Relaxed structures from a DFT study of Hf on Ti's site at the I2 stacking fault on (0001) in Ti (P63/mmc)

They can include metastable forms and reference structures, such as a clean host or a free molecule. Learned potentials proposed many of the starting structures, and made any amorphous part.

A guest at one site (HfTi119), relaxed in r2SCAN:
120
Lattice="8.8077 -5.0851 0 0 10.1703 0 -1.468 -0.8475 23.2781" pbc="T T T"
Ti 5.852 -3.379 2.276
Ti 4.404 -0.869 2.274
Ti 1.449 -0.837 2.274
Ti 7.358 -0.837 2.274
Ti 0 1.673 2.274
Ti 2.955 1.706 2.276
Ti 5.853 1.705 2.274
Ti 1.449 4.248 2.274
Ti 4.403 4.216 2.274
Ti 7.358 4.248 2.274
Ti 0 6.758 2.276
Ti 2.955 6.791 2.274
Ti 4.401 -2.542 4.616
Ti 7.334 -2.54 4.571
Ti -0.001 -0.001 4.617
Ti 2.94 0.003 4.571
Ti 5.871 -0.001 4.567
Ti 1.472 2.545 4.571
Ti 4.404 2.543 4.616
Ti 7.339 2.536 4.571
Ti -0.001 5.083 4.616
Ti 2.935 5.085 4.567
Ti 5.866 5.088 4.571
Ti 1.467 7.621 4.571
Ti 5.91 -3.413 6.924
Ti 1.531 -0.885 6.889
Ti 7.307 -0.855 6.917
Ti 4.412 -0.817 6.916
Ti 2.895 1.672 6.924
Ti 5.893 1.67 6.917
Ti -0.001 1.768 6.889
Ti 1.499 4.23 6.916
Ti 7.274 4.2 6.889
Ti 4.393 4.268 6.917
Ti -0.001 6.825 6.924
Ti 2.912 6.755 6.917
Ti 4.404 -2.544 9.235
Hf -0.001 -0.001 9.227
Ti 4.402 2.541 9.234
Ti -0.001 5.086 9.235
Ti 7.318 -2.511 9.276
Ti 2.973 0.001 9.276
Ti 5.87 -0.001 9.275
Ti 7.321 2.508 9.276
Ti 1.487 2.574 9.276
Ti 2.934 5.084 9.275
Ti 5.832 5.086 9.276
Ti 1.484 7.593 9.276
Ti 2.933 -1.691 11.609
Ti 5.859 -1.696 11.619
Ti 7.348 0.838 11.618
Ti 4.412 0.86 11.618
Ti 0.002 3.386 11.609
Ti 2.95 3.391 11.618
Ti 5.876 3.392 11.61
Ti 1.461 5.921 11.619
Ti 4.4 5.945 11.618
Ti 7.327 -4.228 11.65
Ti 1.482 0.856 11.651
Ti 0.002 8.459 11.65
Ti 5.864 -3.385 13.964
Ti 7.339 -0.851 13.952
Ti 1.473 -0.849 13.961
Ti 4.402 -0.842 13.955
Ti 0.001 1.7 13.961
Ti 2.947 1.701 13.961
Ti 5.878 1.696 13.955
Ti 1.471 4.233 13.955
Ti 4.408 4.243 13.955
Ti 7.338 4.237 13.958
Ti 0.001 6.771 13.964
Ti 2.932 6.782 13.952
Ti 7.34 -4.242 16.291
Ti 2.938 -1.701 16.284
Ti 5.877 -1.69 16.286
Ti 7.34 0.841 16.287
Ti 1.475 0.851 16.291
Ti 4.401 0.85 16.287
Ti -0.004 3.395 16.284
Ti 2.937 3.386 16.287
Ti 5.876 3.393 16.284
Ti 1.475 5.935 16.286
Ti 4.398 5.936 16.287
Ti -0.004 8.478 16.291
Ti 5.872 -3.39 18.595
Ti 1.469 -0.847 18.594
Ti 4.404 -0.847 18.593
Ti 7.34 -0.848 18.606
Ti 0.001 1.695 18.594
Ti 2.937 1.695 18.608
Ti 5.873 1.696 18.594
Ti 1.469 4.238 18.593
Ti 4.405 4.238 18.594
Ti 7.34 4.238 18.606
Ti 0 6.78 18.595
Ti 2.936 6.78 18.606
Ti 7.34 -4.225 20.919
Ti 2.936 -1.683 20.918
Ti 5.862 -1.701 20.918
Ti 1.458 0.842 20.92
Ti 4.415 0.842 20.918
Ti 7.34 0.86 20.919
Ti 0.011 3.384 20.918
Ti 2.936 3.402 20.918
Ti 5.861 3.384 20.918
Ti 1.458 5.927 20.918
Ti 4.414 5.927 20.919
Ti 0.011 8.469 20.919
Ti 5.872 -3.39 23.24
Ti 1.468 -0.848 23.24
Ti 4.404 -0.847 23.238
Ti 7.34 -0.847 23.219
Ti -0.001 1.695 23.24
Ti 2.936 1.695 23.219
Ti 5.872 1.695 23.24
Ti 1.468 4.237 23.238
Ti 4.404 4.238 23.24
Ti 7.34 4.238 23.218
Ti 0 6.78 23.24
Ti 2.936 6.78 23.219

A guest at one site (HfTi119), relaxed in r2SCAN:
120
Lattice="8.8077 -5.0851 0 0 10.1703 0 -1.468 -0.8475 23.2781" pbc="T T T"
Ti 5.871 -3.39 2.259
Ti 1.461 -0.851 2.263
Ti 4.41 -0.851 2.263
Ti 7.341 -0.849 2.287
Ti -0.007 1.691 2.263
Ti 2.936 1.695 2.285
Ti 5.878 1.691 2.263
Ti 1.468 4.245 2.263
Ti 4.403 4.245 2.263
Ti 7.338 4.237 2.287
Ti 0 6.78 2.259
Ti 2.935 6.782 2.287
Ti 7.328 -2.551 4.584
Ti 4.416 -2.549 4.584
Ti 0.019 0.011 4.591
Ti 2.935 -0.049 4.558
Ti 5.851 0.011 4.591
Ti 7.35 2.534 4.584
Ti 1.425 2.567 4.558
Ti 4.445 2.566 4.558
Ti 0.001 5.099 4.584
Ti 2.935 5.062 4.591
Ti 5.87 5.099 4.584
Ti 1.454 7.622 4.584
Ti 5.87 -3.391 6.93
Ti 1.463 -0.886 6.929
Ti 4.406 -0.886 6.929
Ti 7.336 -0.847 6.917
Ti -0.035 1.71 6.929
Hf 2.935 1.694 6.913
Ti 5.905 1.71 6.929
Ti 7.342 4.239 6.917
Ti 1.436 4.258 6.929
Ti 4.434 4.259 6.929
Ti -0.001 6.779 6.93
Ti 2.935 6.776 6.917
Ti 4.397 -2.555 9.272
Ti 7.332 -2.533 9.272
Ti 0.008 0.004 9.262
Ti 2.936 -0.024 9.306
Ti 5.862 0.005 9.262
Ti 1.447 2.554 9.306
Ti 4.423 2.553 9.307
Ti 7.347 2.552 9.272
Ti -0.015 5.086 9.272
Ti 2.935 5.074 9.262
Ti 5.884 5.087 9.272
Ti 1.472 7.616 9.272
Ti 7.347 -4.233 11.615
Ti 2.937 -1.704 11.63
Ti 5.867 -1.691 11.611
Ti 1.467 0.847 11.626
Ti 4.407 0.847 11.629
Ti 7.335 0.852 11.614
Ti -0.007 3.396 11.63
Ti 2.937 3.393 11.629
Ti 5.882 3.396 11.628
Ti 1.469 5.926 11.611
Ti 4.405 5.926 11.614
Ti 0.007 8.479 11.615
Ti 5.873 -3.386 13.949
Ti 0.004 6.779 13.949
Ti 4.408 -0.851 13.959
Ti 1.47 -0.845 13.959
Ti 7.333 -0.846 13.955
Ti 0.003 1.695 13.959
Ti 2.934 1.694 13.962
Ti 5.875 1.701 13.959
Ti 1.467 4.243 13.959
Ti 4.411 4.237 13.959
Ti 7.343 4.239 13.955
Ti 2.934 6.773 13.955
Ti 7.339 -4.237 16.281
Ti 2.937 -1.695 16.283
Ti 5.873 -1.696 16.288
Ti 1.468 0.848 16.29
Ti 4.405 0.848 16.283
Ti 7.342 0.848 16.281
Ti 0 3.391 16.283
Ti 2.937 3.391 16.283
Ti 5.874 3.391 16.29
Ti 1.468 5.934 16.288
Ti 4.405 5.934 16.281
Ti 0 8.475 16.281
Ti 5.872 -3.397 18.594
Ti 1.468 -0.855 18.595
Ti 4.398 -0.844 18.595
Ti 7.346 -0.844 18.595
Ti -0.006 1.699 18.595
Ti 2.942 1.699 18.595
Ti 5.872 1.688 18.595
Ti 1.468 4.231 18.595
Ti 4.398 4.241 18.595
Ti 7.347 4.242 18.595
Ti -0.006 6.784 18.594
Ti 2.942 6.784 18.595
Ti 7.34 -4.237 20.919
Ti 2.936 -1.694 20.92
Ti 5.872 -1.695 20.906
Ti 1.468 0.847 20.907
Ti 4.404 0.847 20.919
Ti 7.34 0.848 20.918
Ti 0 3.389 20.92
Ti 2.936 3.39 20.919
Ti 5.872 3.39 20.907
Ti 1.468 5.933 20.906
Ti 4.404 5.933 20.918
Ti 0 8.476 20.919
Ti 5.872 -3.378 23.227
Ti 4.415 -0.854 23.228
Ti 7.329 -0.854 23.227
Ti 1.468 -0.835 23.229
Ti 0.011 1.689 23.229
Ti 2.925 1.689 23.228
Ti 5.872 1.707 23.227
Ti 4.415 4.232 23.227
Ti 7.329 4.231 23.229
Ti 1.468 4.25 23.228
Ti 0.011 6.774 23.227
Ti 2.925 6.774 23.227

A guest at one site (HfTi119), relaxed in r2SCAN:
120
Lattice="8.8077 -5.0851 0 0 10.1703 0 -1.468 -0.8475 23.2781" pbc="T T T"
Ti 1.503 -0.868 2.246
Ti 0 1.735 2.246
Ti 7.304 4.217 2.246
Ti 5.884 -3.398 2.278
Ti 4.416 -0.849 2.269
Ti 7.334 -0.836 2.269
Ti 2.923 1.688 2.277
Ti 5.864 1.685 2.269
Ti 1.473 4.249 2.269
Ti 4.391 4.236 2.269
Ti 0 6.795 2.278
Ti 2.943 6.77 2.269
Ti 4.406 -2.545 4.595
Ti 7.331 -2.505 4.592
Hf -0.001 -0.001 4.596
Ti 2.972 -0.013 4.592
Ti 5.871 0 4.593
Ti 4.4 2.54 4.595
Ti 7.309 2.516 4.592
Ti 1.475 2.58 4.592
Ti -0.001 5.088 4.595
Ti 2.935 5.085 4.593
Ti 5.834 5.072 4.592
Ti 1.496 7.602 4.592
Ti 5.887 -3.4 6.929
Ti 4.414 -0.846 6.936
Ti 7.331 -0.84 6.936
Ti 2.919 1.685 6.929
Ti 5.867 1.684 6.936
Ti 1.474 4.245 6.936
Ti 4.392 4.239 6.936
Ti -0.001 6.798 6.929
Ti 2.938 6.769 6.936
Ti 1.505 -0.87 6.957
Ti -0.001 1.739 6.957
Ti 7.3 4.215 6.958
Ti 4.402 -2.542 9.262
Ti 7.334 -2.542 9.276
Ti -0.001 -0.001 9.259
Ti 2.938 0.003 9.276
Ti 5.871 -0.001 9.283
Ti 1.472 2.543 9.276
Ti 4.404 2.543 9.262
Ti 7.34 2.537 9.276
Ti -0.001 5.083 9.262
Ti 2.935 5.085 9.283
Ti 5.867 5.088 9.276
Ti 1.466 7.622 9.276
Ti 7.343 -4.239 11.617
Ti 2.94 -1.697 11.617
Ti 5.871 -1.696 11.62
Ti 1.467 0.847 11.617
Ti 7.343 0.846 11.62
Ti 4.405 0.851 11.62
Ti 0.001 3.395 11.617
Ti 2.939 3.389 11.62
Ti 5.87 3.389 11.618
Ti 1.467 5.932 11.62
Ti 4.404 5.936 11.62
Ti 0.001 8.479 11.617
Ti 5.874 -3.39 13.953
Ti 1.469 -0.847 13.952
Ti 4.405 -0.847 13.952
Ti 7.342 -0.847 13.954
Ti 0.001 1.696 13.952
Ti 2.936 1.695 13.954
Ti 5.873 1.696 13.953
Ti 1.469 4.238 13.952
Ti 4.405 4.238 13.953
Ti 7.341 4.238 13.954
Ti 0.001 6.782 13.953
Ti 2.937 6.782 13.954
Ti 7.341 -4.234 16.281
Ti 2.936 -1.691 16.281
Ti 5.87 -1.696 16.281
Ti 1.466 0.847 16.281
Ti 4.407 0.847 16.281
Ti 7.341 0.851 16.282
Ti 0.003 3.389 16.281
Ti 2.937 3.393 16.281
Ti 5.871 3.389 16.281
Ti 1.466 5.932 16.281
Ti 4.407 5.932 16.282
Ti 0.003 8.475 16.281
Ti 5.873 -3.39 18.594
Ti 1.468 -0.847 18.594
Ti 4.404 -0.847 18.592
Ti 7.34 -0.847 18.587
Ti 0 1.695 18.594
Ti 2.936 1.695 18.588
Ti 5.872 1.696 18.594
Ti 1.468 4.238 18.592
Ti 4.405 4.238 18.594
Ti 7.34 4.238 18.587
Ti 0 6.781 18.594
Ti 2.936 6.78 18.587
Ti 7.34 -4.245 20.912
Ti 2.936 -1.702 20.91
Ti 5.878 -1.691 20.91
Ti 7.34 0.84 20.912
Ti 1.474 0.851 20.912
Ti 4.398 0.851 20.911
Ti -0.006 3.394 20.91
Ti 2.936 3.383 20.911
Ti 5.878 3.394 20.912
Ti 1.474 5.936 20.91
Ti 4.398 5.936 20.912
Ti -0.006 8.479 20.912
Ti 5.866 -3.387 23.222
Ti 1.474 -0.844 23.222
Ti 4.404 -0.848 23.217
Ti 7.34 -0.849 23.235
Ti 0.006 1.699 23.222
Ti 2.937 1.696 23.235
Ti 5.872 1.688 23.222
Ti 1.468 4.238 23.217
Ti 4.398 4.241 23.222
Ti 7.34 4.238 23.234
Ti 0 6.773 23.222
Ti 2.935 6.781 23.235

A guest at one site (HfTi119), relaxed in r2SCAN:
120
Lattice="8.8077 -5.0851 0 0 10.1703 0 -1.468 -0.8475 23.2781" pbc="T T T"
Ti 5.872 -3.39 2.281
Ti 1.461 -0.886 2.281
Ti 4.41 -0.886 2.281
Ti 7.337 -0.846 2.278
Ti -0.037 1.708 2.281
Hf 2.936 1.695 2.276
Ti 5.909 1.708 2.281
Ti 7.342 4.239 2.278
Ti 1.438 4.263 2.281
Ti 4.434 4.263 2.281
Ti 0 6.78 2.281
Ti 2.935 6.777 2.278
Ti 4.406 -2.556 4.603
Ti 7.327 -2.539 4.604
Ti 0.01 0.006 4.596
Ti 2.935 -0.038 4.629
Ti 5.86 0.005 4.596
Ti 7.351 2.546 4.604
Ti 1.435 2.561 4.629
Ti 4.435 2.561 4.629
Ti -0.01 5.094 4.603
Ti 2.935 5.073 4.596
Ti 5.88 5.094 4.604
Ti 1.464 7.615 4.604
Ti 5.871 -3.391 6.941
Ti 1.46 -0.851 6.935
Ti 4.409 -0.851 6.935
Ti 7.34 -0.849 6.93
Ti -0.007 1.69 6.935
Ti 2.935 1.695 6.928
Ti 5.877 1.69 6.935
Ti 1.467 4.244 6.935
Ti 4.402 4.244 6.935
Ti 7.337 4.236 6.93
Ti -0.001 6.78 6.941
Ti 2.935 6.781 6.93
Ti 4.402 -2.543 9.27
Ti 7.338 -2.542 9.27
Ti -0.003 -0.002 9.269
Ti 2.934 0.003 9.269
Ti 5.873 -0.003 9.269
Ti 1.47 2.54 9.269
Ti 4.401 2.541 9.269
Ti 7.338 2.543 9.27
Ti -0.001 5.084 9.27
Ti 2.934 5.087 9.269
Ti 5.872 5.083 9.27
Ti 1.468 7.626 9.27
Ti 7.341 -4.237 11.615
Ti 2.937 -1.694 11.614
Ti 5.873 -1.694 11.617
Ti 1.47 0.848 11.615
Ti 4.404 0.849 11.613
Ti 7.341 0.848 11.614
Ti 0.001 3.391 11.614
Ti 2.937 3.39 11.613
Ti 5.873 3.391 11.616
Ti 1.469 5.933 11.617
Ti 4.405 5.933 11.614
Ti 0.001 8.476 11.615
Ti 5.873 -3.393 13.949
Ti 1.469 -0.85 13.95
Ti 4.402 -0.845 13.95
Ti 7.345 -0.845 13.95
Ti -0.002 1.697 13.95
Ti 5.873 1.692 13.949
Ti 1.469 4.234 13.95
Ti 4.401 4.24 13.949
Ti -0.002 6.783 13.949
Ti 2.94 6.783 13.95
Ti 2.94 1.698 13.95
Ti 7.344 4.24 13.95
Ti 7.341 -4.237 16.281
Ti 2.936 -1.694 16.28
Ti 5.872 -1.695 16.273
Ti 1.468 0.848 16.273
Ti 4.404 0.848 16.28
Ti 7.34 0.848 16.279
Ti 0.001 3.39 16.28
Ti 2.936 3.39 16.28
Ti 5.872 3.39 16.273
Ti 1.468 5.933 16.273
Ti 4.405 5.933 16.279
Ti 0.001 8.476 16.281
Ti 5.872 -3.382 18.587
Ti 4.412 -0.852 18.589
Ti 7.333 -0.851 18.587
Ti 1.468 -0.839 18.589
Ti 0.008 1.691 18.589
Ti 2.929 1.691 18.589
Ti 5.872 1.703 18.587
Ti 1.468 4.246 18.589
Ti 4.411 4.234 18.587
Ti 7.333 4.233 18.589
Ti 0.007 6.776 18.587
Ti 2.929 6.776 18.587
Ti 7.334 -4.241 20.904
Ti 2.943 -1.699 20.904
Ti 5.873 -1.696 20.92
Ti 1.468 0.848 20.921
Ti 4.41 0.844 20.904
Ti 7.34 0.847 20.899
Ti 0 3.398 20.904
Ti 2.936 3.397 20.904
Ti 5.871 3.389 20.92
Ti 1.468 5.934 20.92
Ti 4.404 5.933 20.899
Ti -0.006 8.472 20.904
Ti 5.859 -3.392 23.225
Ti 1.468 -0.891 23.2
Ti -1.453 -0.839 23.233
Ti 4.389 -0.839 23.232
Ti 7.335 -0.836 23.225
Ti -0.038 1.717 23.2
Ti 2.974 1.717 23.2
Ti 5.884 1.693 23.225
Ti 1.468 4.22 23.232
Ti 4.408 4.249 23.225
Ti -0.008 6.77 23.225
Ti 2.944 6.77 23.225

A guest at one site (HfTi119), relaxed in r2SCAN:
120
Lattice="8.8077 -5.0851 0 0 10.1703 0 -1.468 -0.8475 23.2781" pbc="T T T"
Ti 5.885 -3.398 2.283
Ti 1.503 -0.868 2.314
Ti 4.416 -0.848 2.29
Ti 7.333 -0.837 2.29
Ti 0 1.736 2.314
Ti 2.922 1.687 2.282
Ti 5.865 1.684 2.29
Ti 1.474 4.248 2.29
Ti 4.391 4.237 2.29
Ti 7.304 4.217 2.314
Ti 0 6.795 2.283
Ti 2.942 6.769 2.29
Ti 4.402 -2.543 4.593
Ti 7.333 -2.539 4.607
Ti -0.001 -0.001 4.593
Ti 2.941 0.003 4.607
Ti 5.871 0 4.612
Ti 1.473 2.546 4.607
Ti 4.404 2.543 4.593
Ti 7.339 2.535 4.607
Ti -0.001 5.083 4.593
Ti 2.935 5.085 4.612
Ti 5.865 5.088 4.607
Ti 1.467 7.62 4.607
Ti 5.863 -3.387 6.931
Ti 4.403 -0.856 6.932
Ti 1.459 -0.844 6.931
Ti 7.345 -0.844 6.933
Ti -0.001 1.686 6.931
Ti 2.942 1.699 6.931
Ti 5.863 1.698 6.932
Ti 1.46 4.241 6.932
Ti 4.402 4.229 6.932
Ti 7.346 4.241 6.932
Ti -0.001 6.771 6.931
Ti 2.942 6.783 6.933
Ti 4.403 -2.543 9.27
Ti 7.339 -2.544 9.263
Ti -0.001 0 9.271
Ti 2.934 -0.001 9.264
Ti 5.87 0 9.265
Ti 1.466 2.542 9.264
Ti 4.403 2.542 9.27
Ti 7.339 2.542 9.264
Ti -0.001 5.085 9.27
Ti 2.935 5.084 9.265
Ti 5.871 5.085 9.264
Ti 1.466 7.628 9.263
Ti 7.339 -4.235 11.612
Ti 2.936 -1.692 11.611
Ti 5.873 -1.695 11.612
Ti 1.47 0.848 11.612
Ti 4.406 0.846 11.612
Ti 7.339 0.85 11.613
Ti 0.002 3.388 11.611
Ti 2.936 3.393 11.612
Ti 5.873 3.391 11.611
Ti 1.469 5.934 11.612
Ti 4.406 5.931 11.613
Ti 0.002 8.473 11.612
Ti 5.874 -3.39 13.948
Ti 1.469 -0.847 13.948
Ti 4.405 -0.847 13.946
Ti 7.341 -0.847 13.944
Ti 0.001 1.696 13.948
Ti 2.937 1.696 13.944
Ti 5.873 1.696 13.948
Ti 1.469 4.238 13.946
Ti 4.406 4.238 13.948
Ti 7.341 4.238 13.943
Ti 0.001 6.782 13.948
Ti 2.937 6.781 13.944
Ti 7.341 -4.244 16.275
Ti 2.937 -1.701 16.273
Ti 5.878 -1.691 16.273
Ti 7.341 0.841 16.275
Ti 1.475 0.851 16.275
Ti 4.399 0.851 16.273
Ti -0.005 3.394 16.273
Ti 2.937 3.384 16.273
Ti 5.879 3.394 16.275
Ti 1.475 5.936 16.273
Ti 4.399 5.937 16.275
Ti -0.005 8.479 16.275
Ti 5.866 -3.386 18.582
Ti 1.474 -0.844 18.582
Ti 4.404 -0.847 18.576
Ti 7.34 -0.849 18.595
Ti 0.006 1.699 18.582
Ti 2.937 1.696 18.595
Ti 5.872 1.688 18.582
Ti 1.468 4.238 18.576
Ti 4.398 4.241 18.582
Ti 7.34 4.238 18.596
Ti 0 6.773 18.582
Ti 2.935 6.781 18.595
Ti 7.34 -4.196 20.884
Ti 2.948 -1.695 20.908
Ti 5.866 -1.684 20.908
Ti 1.454 0.84 20.916
Ti 4.398 0.837 20.908
Ti 7.34 0.863 20.916
Ti 0.006 3.401 20.908
Ti 2.923 3.39 20.908
Ti 5.836 3.369 20.884
Ti 1.474 5.922 20.908
Ti 4.417 5.925 20.916
Ti 0.036 8.454 20.884
Ti 5.865 -3.352 23.235
Ti 1.505 -0.861 23.235
Ti 4.404 -0.847 23.235
Ti 7.34 -0.845 23.235
Ti 0.007 1.734 23.235
Ti 2.933 1.694 23.234
Ti 5.842 1.669 23.235
Ti 1.468 4.237 23.235
Ti 4.367 4.224 23.235
Hf 7.34 4.238 23.234
Ti 0.03 6.755 23.235
Ti 2.939 6.779 23.235
